Relaxed structures: BiOCl on ZrSe2

In the stack, the two sheets are strained by up to about 3% to share a cell.

The stack (Bi20Cl20O20Se24Zr12), relaxed in r2SCAN+rVV10:
96
Lattice="7.6461 0 0 0 19.4887 0 0 0 25.8121" pbc="T T F"
Se 0 2.175 6.997
Se 3.823 2.175 6.997
Se 1.912 5.424 7.002
Se 5.735 5.424 7.002
Se 0 8.669 6.998
Se 3.823 8.669 6.998
Se 1.912 11.92 6.994
Se 5.735 11.92 6.994
Se 0 15.165 6.988
Se 3.823 15.165 6.988
Se 1.912 18.419 6.994
Se 5.735 18.419 6.994
Zr 0.001 -0.001 8.566
Zr 3.824 -0.001 8.566
Zr 1.912 3.245 8.573
Zr 5.735 3.245 8.573
Zr 0 6.497 8.573
Zr 3.823 6.497 8.573
Zr 1.912 9.747 8.568
Zr 5.735 9.747 8.568
Zr 0.001 12.996 8.563
Zr 3.824 12.996 8.563
Zr 1.911 16.238 8.56
Zr 5.734 16.238 8.56
Se 1.914 1.07 10.149
Se 5.737 1.07 10.149
Se 3.822 4.319 10.142
Se 7.645 4.319 10.142
Se 3.821 10.824 10.128
Se 7.644 10.824 10.128
Se 1.916 14.067 10.14
Se 5.739 14.067 10.14
Se 3.82 17.308 10.117
Se 7.643 17.308 10.117
Se 1.913 7.572 10.153
Se 5.736 7.572 10.153
Cl 0.308 2.121 13.49
Cl 4.131 2.121 13.49
Cl 0.311 6.019 13.495
Cl 4.134 6.019 13.495
Cl 0.316 9.902 13.512
Cl 4.139 9.902 13.512
Cl 0.303 13.811 13.494
Cl 4.127 13.811 13.494
Cl 0.317 17.718 13.524
Cl 4.14 17.718 13.524
Bi 2.221 0.174 14.883
Bi 6.044 0.174 14.883
Bi 2.222 4.068 14.881
Bi 6.045 4.068 14.881
Bi 2.221 7.963 14.88
Bi 6.044 7.963 14.88
Bi 2.221 11.864 14.884
Bi 6.044 11.864 14.884
Bi 2.221 15.759 14.885
Bi 6.044 15.759 14.885
O 2.22 2.121 16.139
O 6.043 2.121 16.139
O 2.221 6.015 16.139
O 6.044 6.015 16.139
O 2.222 9.915 16.139
O 6.045 9.915 16.139
O 2.22 13.813 16.139
O 6.043 13.813 16.139
O 2.222 17.709 16.14
O 6.045 17.709 16.14
O 0.31 0.172 16.162
O 4.133 0.172 16.162
O 0.309 4.068 16.161
O 4.132 4.068 16.161
O 0.31 7.965 16.163
O 4.133 7.965 16.163
O 0.309 11.865 16.161
O 4.132 11.865 16.161
O 0.309 15.759 16.162
O 4.132 15.759 16.162
Bi 0.309 2.12 17.418
Bi 4.132 2.12 17.418
Bi 0.309 6.017 17.417
Bi 4.132 6.017 17.417
Bi 0.309 9.912 17.416
Bi 4.132 9.912 17.416
Bi 0.309 13.812 17.419
Bi 4.132 13.812 17.419
Bi 0.309 17.711 17.416
Bi 4.132 17.711 17.416
Cl 2.223 0.169 18.805
Cl 6.046 0.169 18.805
Cl 2.221 4.068 18.805
Cl 6.044 4.068 18.805
Cl 2.222 7.966 18.805
Cl 6.045 7.966 18.805
Cl 2.221 11.863 18.804
Cl 6.044 11.863 18.804
Cl 2.222 15.761 18.804
Cl 6.045 15.761 18.804
